Relaxed structures: amorphous Si54Y40B6 oxynitride with 35% N

A learned potential made each cell by melting and quenching, and DFT then relaxed it at 0 K.

A cell of the glass, with its volume free (B3N21O39Si21Y16), relaxed in r2SCAN+rVV10:
100
Lattice="10.9034 0 0 0 10.9034 0 0 0 10.9034" pbc="T T T"
N 2.238 2.69 0.458
O 9.07 5.408 0.491
Si 9.84 3.995 0.795
O 5.442 4.051 0.789
O 9.23 10.351 0.838
N 0.752 0.397 0.879
B 4.687 0.443 0.87
Y 6.796 5.843 1.118
Si 1.898 4.191 1.239
O 5.949 7.89 1.429
O 3.454 0.427 1.549
Si 2.048 1.297 1.499
O 10.5 8.338 1.49
Si 10.734 10.004 1.508
O 2.812 6.975 1.588
N 5.871 0.152 1.662
O 0.305 4.334 1.672
O 9.015 3.068 1.853
Y 5.952 2.484 2.258
N 2.747 4.494 2.677
B 6.201 10.267 2.837
N 6.884 4.479 2.971
Si 3.184 6.158 2.976
N 1.832 1.902 3.115
Si 5.714 7.886 3.113
N 10.754 10.216 3.176
Si 8.34 3.715 3.311
N 7.593 10.232 3.316
Y 10.438 1.506 3.434
N 4.815 6.4 3.366
Y 8.993 8.515 3.485
N 5.193 9.437 3.537
N 7.215 7.107 3.566
Si 3.002 3.07 3.772
O 9.428 4.756 3.816
N 7.878 2.2 3.902
N 4.502 2.318 3.86
Si 6.31 5.676 4.051
Y 3.615 0.088 4.158
O 2.132 6.604 4.153
B 0.528 9.57 4.235
Y 0.586 4.832 4.328
Si 7.875 0.567 4.421
O 1.844 9.634 4.581
O 2.421 3.785 5.148
O 10.643 8.755 5.094
O 9.311 0.354 5.173
O 10.655 2.807 5.172
O 6.642 0.56 5.46
N 6.157 5.065 5.653
Y 6.304 2.67 5.903
O 5.744 7.76 5.923
O 10.9 6.175 5.984
Y 1.687 7.771 5.991
O 3.852 10.67 6.294
Y 5.824 9.808 6.542
O 4.391 2.572 6.742
Si 10.034 2.693 6.662
Si 6.118 6.402 6.661
O 8.434 2.98 6.948
Y 9.976 10.155 6.989
Y 3.441 4.364 7.1
O 8.054 9.173 7.315
O 10.565 1.382 7.462
O 10.661 3.98 7.498
Si 0.207 5.558 7.483
O 1.804 5.819 7.627
O 4.771 6.202 7.695
O 7.453 6.6 7.672
O 0.699 8.789 7.698
O 5.94 0.73 8.004
O 3.181 8.339 8.03
Y 3.701 1.041 8.089
Si 7.498 8.105 8.427
Si 4.479 7.521 8.644
O 2.037 2.784 8.698
O 10.112 6.077 8.655
N 5.832 8.514 8.691
Y 8.491 4.271 8.855
Si 1.829 8.98 8.878
O 2.04 10.595 9.039
N 4.274 3.794 9.272
O 10.014 10.483 9.252
Si 6.328 1.145 9.526
Y 0.48 1.37 9.625
N 6.89 2.712 9.708
Si 2.774 3.604 9.939
O 6.691 5.265 9.853
O 7.463 0.009 9.979
N 8.305 8.386 9.954
Si 5.734 3.916 10.073
O 4.111 7.088 10.178
N 1.546 7.934 10.186
Si 8.816 10.036 10.204
O 10.061 3.225 10.298
N 4.865 0.636 10.364
Y 10.286 7.188 10.521
N 2.175 5.118 10.719
Y 5.989 9.341 10.814
Si 2.62 6.809 10.862

A cell of the glass, with its volume free (B2N22O40Si23Y16), relaxed in r2SCAN+rVV10:
103
Lattice="11.0717 0 0 0 11.0717 0 0 0 11.0717" pbc="T T T"
O 8.773 4.736 0.136
O 7.262 1.046 0.267
N 2.417 1.553 0.271
O 0.611 10.019 0.341
Si 5.606 1.015 0.634
N 9.696 8.007 0.678
Y 10.566 5.829 0.909
Si 8.077 7.731 0.896
O 3.33 4.129 1.139
N 9.72 1.756 1.35
O 5.537 2.472 1.325
O 6.864 8.699 1.349
Si 2.416 2.854 1.405
O 0.809 3.403 1.367
Y 2.763 10.501 1.412
Y 7.625 3.272 1.503
O 3.802 8.322 1.529
N 4.929 10.866 1.524
Y 2.995 6.152 1.656
O 8.179 6.58 2.024
B 9.172 0.901 2.229
Si 10.69 2.816 2.354
O 0.917 6.238 2.444
O 6.305 4.93 2.471
O 9.707 4.096 2.638
O 2.846 2.31 2.865
Y 5.29 9.237 2.917
Si 7.04 6.198 3.115
Y 4.921 3.282 3.282
N 8.817 0.397 3.42
N 0.3 1.931 3.6
O 5.939 7.258 3.709
O 2.936 10.405 3.677
N 7.166 2.731 3.757
N 3.443 4.963 3.918
Si 0.827 6.441 4.072
Si 10.317 0.933 4.447
O 8.018 6.169 4.415
O 10.831 7.667 4.35
Si 7.905 1.516 4.591
N 2.312 7.127 4.596
Y 1.93 3.296 4.722
O 0.389 5 4.723
B 3.318 6.112 4.715
Y 9.153 4.313 4.931
Si 3.566 0.129 5.002
O 4.999 10.247 5.045
O 10.744 10.545 4.983
O 4.037 1.701 5.067
Y 1.463 9.164 5.136
N 9.365 1.989 5.417
Y 9.399 8.581 5.641
N 7.238 0.583 5.873
O 4.223 6.32 5.939
Y 6.481 6.748 5.933
O 7.016 8.929 6.104
O 7.099 4.706 6.185
Si 6.218 10.348 6.159
N 2.549 10.832 6.277
O 1.058 2.09 6.68
O 3.181 4.017 6.664
O 9.028 6.804 6.812
O 0.088 8.763 6.865
O 10.016 4.278 7.063
Y 4.455 2.318 7.268
Si 3.733 5.48 7.293
Si 1.733 0.703 7.434
N 5.678 0.009 7.638
Si 7.112 1.125 7.578
Y 10.03 2.003 7.609
Si 6.793 4.347 7.729
N 6.602 2.693 7.788
Si 9.549 5.647 7.839
N 5.259 5.213 8.16
N 2.435 5.919 8.236
N 0.476 11.054 8.348
Y 1.644 3.739 8.426
Si 0.321 9.359 8.354
N 2.752 1.505 8.503
N 8.059 5.161 8.63
N 8.353 0.742 8.667
O 10.823 6.102 8.803
O 1.458 8.347 8.997
Si 1.324 6.728 9.198
Si 5.241 10.628 9.23
O 10.13 8.991 9.313
O 11.03 2.787 9.385
O 4.25 9.399 9.436
N 3.748 3.52 9.588
Si 4.782 4.813 9.881
O 6.693 10.043 9.916
Si 3.453 1.89 9.986
Si 7.924 0.08 10.149
N 4.91 0.983 10.106
Si 7.654 5.352 10.24
O 6.307 4.45 10.511
Y 0.201 1.104 10.618
O 7.333 6.945 10.643
O 4.372 6.164 10.71
O 1.342 6.302 10.791
Y 5.235 8.16 10.856
Si 10.279 9.308 10.916
O 9.24 10.618 10.961

A cell of the glass, with its volume free (B2N20O39Si21Y16), relaxed in r2SCAN+rVV10:
98
Lattice="10.791 0 0 0 10.791 0 0 0 10.791" pbc="T T T"
O 2.228 8.826 0.078
N 10.129 8.514 0.256
Y 5.684 5.427 0.645
Si 6.923 8.868 0.715
O 5.598 10.021 0.655
Y 7.695 2.305 0.784
O 3.771 6.563 0.929
N 9.84 0.382 1.02
O 9.661 3.114 1.101
O 0.642 6.086 1.057
Si 10.723 1.833 1.192
N 2.319 4.03 1.362
Y 3.371 10.055 1.543
O 3.281 1.481 1.601
O 7.223 4.304 1.646
Y 9.248 5.228 1.893
Si 1.425 5.202 2.232
N 7.426 8.574 2.288
Y 10.697 9.181 2.271
Si 2.354 2.636 2.367
N 0.832 1.962 2.64
Si 3.875 6.733 2.571
N 6.936 1.776 2.72
O 4.158 8.335 2.834
O 5.099 5.693 2.887
O 1.803 9.988 2.946
B 6.626 0.633 3.213
O 0.23 4.709 3.223
N 2.31 6.366 3.186
O 3.204 3.088 3.677
Y 6.586 4.036 3.92
O 8.374 5.166 3.913
N 10.506 7.571 3.937
Si 7.033 8.783 3.889
N 6.211 10.409 4.083
O 10.057 10.162 4.259
Y 0.919 0.667 4.449
Si 1.28 7.076 4.385
O 5.966 7.826 4.78
Y 3.961 9.251 4.835
Si 3.766 2.278 4.936
O 3.119 0.729 4.975
O 8.197 8.654 5.039
Si 9.821 8.723 4.995
N 5.399 2.227 5.132
O 2.036 8.343 5.131
Y 9.994 4.759 5.271
Si 5.967 0.709 5.526
O 8.437 3.038 5.637
O 1.095 6.045 5.66
O 7.466 0.843 6.202
O 2.914 2.958 6.161
Si 5.623 7.042 6.206
N 5.655 5.369 6.341
O 4.15 7.694 6.396
B 8.217 2.06 6.508
O 5.02 10.602 6.498
N 10.383 8.702 6.664
N 0.725 0.665 6.801
O 9.179 6.093 6.909
O 0.506 3.792 7.088
Y 2.166 7.277 7.136
Si 2.108 3.788 7.332
Y 2.981 0.722 7.358
Si 9.97 7.329 7.607
O 6.405 7.618 7.593
Si 0.335 10.031 7.642
Si 4.709 4.934 7.698
O 8.647 1.941 7.803
N 2.991 5.129 7.905
O 5.091 3.334 8.039
N 1.918 9.476 8.091
Y 7.794 10.553 8.227
Y 10.722 2.034 8.481
O 2.232 2.543 8.451
Y 7.655 5.787 8.598
O 8.828 7.808 8.739
N 0.369 6.921 8.815
O 5.848 9.542 8.921
N 10.023 10.494 8.926
O 5.312 5.862 9.003
Si 5.552 7.832 9.082
O 3.85 8.012 9.119
Si 5.963 2.907 9.346
O 7.303 3.807 9.544
Si 2.852 9.369 9.467
N 6.341 1.259 9.556
N 3.655 0.092 9.745
Si 5.345 10.738 9.939
Si 9.887 7.258 10.015
Y 2.136 6.474 10.347
Y 2.976 2.541 10.496
O 9.03 5.942 10.455
N 6.424 7.525 10.527
O 7.929 9.863 10.523
O 0.811 1.981 10.577
O 5.042 3.37 10.636
Si 9.621 10.054 10.556

A cell of the glass, with its volume free (B3N21O39Si21Y16), relaxed in r2SCAN+rVV10:
100
Lattice="10.9102 0 0 0 10.9102 0 0 0 10.9102" pbc="T T T"
O 1.653 3.025 0.01
N 9.88 4.399 0.121
O 1.754 7.191 0.286
O 7.821 8.253 0.257
N 8.034 0.38 0.478
B 7.129 5.636 0.484
N 5.526 9.314 0.515
Si 3.035 0.059 0.673
O 5.754 5.651 0.723
O 10.291 1.631 0.884
Si 8.653 1.98 0.889
B 6.645 8.695 1.036
N 1.502 0.49 1.171
Si 0.933 2.058 1.158
Si 4.726 4.458 1.248
Y 5.786 0.782 1.299
Y 10.46 10.165 1.337
Si 9.218 4.563 1.643
O 7.913 5.646 1.613
Y 3.585 7.677 1.559
B 8.32 8.246 1.63
O 5.373 3.18 1.947
O 3.583 5.358 1.927
O 9.591 8.191 2.009
O 3.809 10.727 2.102
N 8.488 3.032 2.209
N 7.114 8.424 2.376
O 1.24 2.856 2.534
Y 1.49 5.234 2.783
N 10.24 5.208 2.759
O 6.679 0.688 3.202
N 2.124 7.359 3.282
O 0.751 9.738 3.261
Y 2.176 0.743 3.63
Y 8.802 6.665 3.815
O 4.488 8.386 3.813
Y 6.486 2.82 3.988
Y 10.088 3.25 3.979
Si 0.998 8.389 4.119
Y 6.314 9.694 4.192
O 0.175 1.262 4.388
O 4.405 1.554 4.368
Si 3.232 7.703 4.59
O 8.341 4.571 4.675
O 10.606 7.6 4.709
O 0.935 4.644 4.771
O 5.406 4.454 4.95
O 3.707 6.419 5.444
N 7.816 8.314 5.361
N 2.039 8.541 5.544
O 2.711 0.38 5.822
Si 4.299 0.87 5.821
O 8.64 10.868 5.862
Si 4.895 5.494 6.022
O 7.138 2.363 6.171
Si 0.908 3.997 6.22
O 2.2 3.004 6.309
O 10.437 3.106 6.296
N 5.279 10.433 6.254
Y 10.567 0.844 6.353
Si 8.58 9.412 6.53
Si 7.345 7.38 6.746
Y 8.117 4.436 6.805
N 6.062 6.3 6.949
Y 0.27 7.228 6.886
N 4.582 1.99 7.12
N 8.782 6.589 7.239
Si 3.441 3.19 7.322
O 4.07 4.704 7.298
O 0.979 5.115 7.369
N 10.038 9.194 7.442
Y 2.757 9.743 7.371
Si 6.265 2.166 7.538
Si 6.088 10.189 7.745
N 7.293 8.941 7.776
O 0.983 0.043 8.128
O 6.448 3.595 8.299
N 6.745 0.744 8.486
O 9.496 4.063 8.522
O 1.814 8.123 8.511
O 4.763 9.679 8.673
O 2.707 3.124 8.786
Si 10.601 10.149 8.768
O 9.45 0.443 8.973
Y 5.404 5.481 9.109
O 10.867 6.704 9.329
Y 8.836 7.561 9.282
Y 0.538 4.586 9.485
Si 8.016 0.93 9.69
Si 8.638 4.126 9.898
O 4.459 7.342 9.944
Si 1.007 7.872 9.931
N 7.559 5.501 10.033
Si 4.573 8.935 10.114
N 10.819 9.208 10.18
N 8.055 2.567 10.271
Si 3.19 2.689 10.292
O 4.147 4.006 10.64
N 3.867 1.267 10.731
O 3.099 9.527 10.709

A cell of the glass, with its volume free (B2N22O40Si23Y16), relaxed in r2SCAN+rVV10:
103
Lattice="10.9859 0 0 0 10.9859 0 0 0 10.9859" pbc="T T T"
Si 6.744 6.889 0.125
O 8.842 1.532 0.3
Si 4.893 2.876 0.293
Y 2.17 1.425 0.372
Si 0.178 4.379 0.475
N 6.483 8.551 0.463
Y 7.786 3.726 0.598
O 1.508 10.323 0.615
B 2.751 4.367 0.691
O 0.97 7.506 0.749
O 9.1 8.86 0.779
Si 3.029 9.712 0.973
O 4.182 10.835 1.014
O 6.059 2.278 1.205
N 3.514 3.242 1.23
O 9.744 4.661 1.26
Y 3.051 6.864 1.392
N 1.561 4.719 1.493
N 6.88 5.868 1.502
Si 7.606 9.161 1.534
Si 8.774 0.829 1.773
N 7.516 10.752 1.98
O 10.254 0.29 2.207
Y 0.303 9.218 2.289
O 2.663 8.923 2.355
O 8.533 2.265 2.629
B 3.184 2.807 2.648
Y 5.517 0.552 2.717
N 2.787 1.447 2.761
Y 9.092 6.162 2.795
Si 6.325 6.848 2.801
O 7.471 8.118 2.83
O 4.796 7.297 2.903
Si 1.763 4.85 3.251
O 10.32 7.701 3.434
O 2.144 6.405 3.475
Y 0.267 1.718 3.592
N 3.114 3.821 3.668
O 0.389 4.154 3.814
O 6.985 6.097 4.062
N 1.379 10.554 4.216
Si 2.807 0.551 4.296
Si 8.185 2.241 4.298
O 6.933 1.204 4.409
Y 3.32 8.374 4.468
O 7.497 3.683 4.593
N 4.298 10.762 4.587
O 9.154 5.622 5.001
N 9.653 1.944 5.059
Si 7.575 5.152 5.291
N 2.217 1.861 5.375
Si 3.158 3.376 5.385
Y 10.237 7.548 5.669
O 10.237 9.743 5.699
Si 0.917 9.843 5.727
N 1.502 8.26 5.911
Y 10.751 4.024 5.971
N 4.664 3.101 6.103
O 2.146 4.469 6.082
O 4.146 7.151 6.091
Y 5.938 0.62 6.272
N 6.386 5.486 6.456
O 7.557 10.063 6.71
Y 9.615 0.512 6.899
Si 1.6 1.501 6.965
O 8.656 4.204 7.049
Si 5.396 4.203 7.116
O 0.03 5.935 7.086
Si 5.366 6.726 7.092
N 1.136 10.862 7.096
Y 2.213 6.452 7.17
O 8.594 7.554 7.188
O 0.289 2.386 7.31
O 7.814 1.636 7.351
Si 7.537 8.722 7.631
N 5.972 8.085 7.863
O 2.836 1.912 7.974
Si 7.947 3.084 8.045
N 4.493 5.431 8.082
O 6.369 3.467 8.213
O 5.052 0.172 8.307
Y 9.374 5.785 8.55
Si 3.797 0.985 8.866
O 1.849 7.497 9.113
Y 0.912 9.865 9.143
O 8.022 9.276 9.167
O 10.39 0.662 9.31
N 8.865 3.262 9.479
N 10.42 8.076 9.525
O 2.809 10.929 9.598
Y 5.225 9.184 9.728
Si 4.56 5.323 9.785
O 4.209 1.97 10.115
Si 9.95 2.029 10.11
O 0.18 5.495 10.179
N 8.139 6.701 10.188
Si 0.673 7.117 10.184
Si 8.885 8.254 10.177
O 5.304 6.677 10.305
O 5.571 4.153 10.512
N 3.126 5.2 10.632
N 0.306 2.751 10.945
O 3.507 8.554 10.951

A cell of the glass, with its volume free (B3N21O39Si21Y16), relaxed in r2SCAN+rVV10:
100
Lattice="10.8636 0 0 0 10.8636 0 0 0 10.8636" pbc="T T T"
N 6.93 5.33 0.12
O 2.91 9.384 0.15
Si 4.513 10.002 0.074
O 9.796 5.327 0.198
O 0.929 3.693 0.361
Y 8.058 1.56 0.53
N 9.289 8.065 0.481
Si 0.186 10.279 0.578
Y 6.579 7.511 0.651
O 0.992 0.763 0.865
N 3.613 4.958 1.121
Si 9.521 6.523 1.224
O 9.53 10.546 1.158
B 2.38 9.066 1.439
N 5.187 9.406 1.498
N 0.951 9.123 1.608
B 8.994 9.172 1.571
O 7.599 9.353 1.585
Si 7.395 4.714 1.683
O 8.274 3.276 1.862
O 2.767 2.325 2.005
Y 4.895 2.329 2.037
N 8.122 6.238 2.138
O 6.568 0.841 2.194
O 0.03 6.604 2.208
Si 6.42 10.094 2.437
Y 1.678 4.268 2.522
Si 4.575 5.306 2.478
O 5.201 6.894 2.462
N 3.068 8.763 2.612
N 6.015 4.346 2.661
Si 0.248 8.133 2.864
N 9.512 8.791 2.96
Y 1.421 0.947 3.094
Si 4.691 8.369 3.08
O 0.271 2.7 3.244
N 3.687 4.821 3.823
N 6.026 9.252 3.886
Y 9.09 2.446 3.959
O 8.189 0.2 4.133
O 9.109 4.734 4.105
O 4.391 1.135 4.215
Si 2.52 8.745 4.247
O 10.666 0.091 4.296
Y 8.348 6.928 4.258
Si 9.395 9.975 4.267
N 0.999 8.048 4.387
O 2.593 10.404 4.609
N 3.854 7.817 4.739
O 0.905 5.003 4.756
B 3.832 0.126 4.983
Y 5.903 4.359 5.02
O 7.131 2.591 5.308
Si 10.255 4.765 5.264
Y 6.404 0.555 5.365
Y 2.795 5.868 5.489
O 9.098 8.876 5.455
O 6.756 6.365 5.639
O 9.999 3.336 6.007
O 4.496 10.475 6.037
O 9.679 6.09 6.087
Y 5.526 8.343 6.143
O 4.336 4.39 6.592
Y 10.778 8.017 6.559
O 6.83 10.009 7.154
O 1.5 6.332 7.42
O 1.182 9.497 7.577
O 10.053 0.607 7.814
Y 8.192 6.106 7.844
O 3.916 7.938 7.807
Y 9.34 2.635 7.948
Si 4.069 3.79 8.064
O 2.425 3.816 8.24
O 6.416 7.327 8.282
O 4.619 2.251 8.367
Si 0.489 10.744 8.444
O 7.374 4.107 8.522
Si 1.377 5.084 8.498
N 9.731 7.552 8.501
N 10.724 4.41 8.729
Si 6.84 10.1 8.76
O 1.584 0.935 8.928
Si 5.042 7.825 8.996
Y 2.087 8.106 9.112
O 6.783 0.84 9.191
N 4.718 4.683 9.336
O 8.175 9.611 9.529
N 5.465 9.413 9.573
Si 5.402 1.649 9.713
Si 9.517 8.643 9.712
O 2.185 5.866 9.779
N 0.055 9.727 9.843
Si 6.357 4.247 9.865
O 9.486 2.699 10.221
Si 10.461 4.027 10.37
N 4.422 7.176 10.39
Si 3.778 5.626 10.462
Y 2.276 2.053 10.567
N 6.162 2.767 10.713
N 4.357 0.817 10.752
